Relaxed structures: P-6m2 NbN(10-10) on Fm-3m LiH(100)

1 cell of NbN(10-10) on 1 of LiH(100), with [1-210] along [011]; the film is strained by −1.8% and −4.3% in the plane and +1.7% along its normal. The learned potential PET-MAD placed the film on the substrate, for up to three pairs of terminations. DFT then relaxed up to 6 Å on each side of the interface, with the rest of the substrate held and the rest of the film rigid, and the same atoms of each slab alone.

The interface (9 H, 9 Li, 5 N and 5 Nb atoms), relaxed in r2SCAN+rVV10:
28
Lattice="2.822 0 0 0 2.822 0 0 0 43.2" pbc="T T F"
H 1.411 1.412 7.12
Li 2.821 2.821 7.183
H 0.001 0.001 9.106
Li 1.409 1.412 9.103
Li 0 0 11.085
H 1.411 1.411 11.085
H 0 0 13.08
Li 1.411 1.411 13.08
Li 0 0 15.076
H 1.411 1.411 15.076
H 0 0 17.071
Li 1.411 1.411 17.071
H 1.412 1.41 19.061
Li 0.001 2.821 19.06
Li 1.413 1.41 21.058
H 0.002 2.821 21.053
H 1.414 1.409 23.12
Li 0.003 2.821 23.07
N 0.004 2.82 25.026
Nb 1.415 1.409 25.632
N 1.415 2.82 27.407
Nb 0.004 1.409 28.284
N 0.004 2.819 30.012
Nb 1.412 1.409 30.894
N 1.409 2.819 32.613
Nb 2.82 1.409 33.498
N 2.82 2.82 35.185
Nb 1.41 1.412 36.098

The strained slab of P-6m2 NbN(10-10) alone (5 N and 5 Nb atoms), relaxed in r2SCAN+rVV10:
10
Lattice="2.822 0 0 0 2.822 0 0 0 25.6" pbc="T T F"
N 0.008 2.817 7.24
Nb 1.419 1.406 7.883
N 1.419 2.817 9.648
Nb 0.008 1.406 10.526
N 0.009 2.817 12.253
Nb 1.417 1.407 13.135
N 1.414 2.817 14.854
Nb 0.003 1.407 15.739
N 0.003 2.818 17.426
Nb 1.415 1.41 18.339
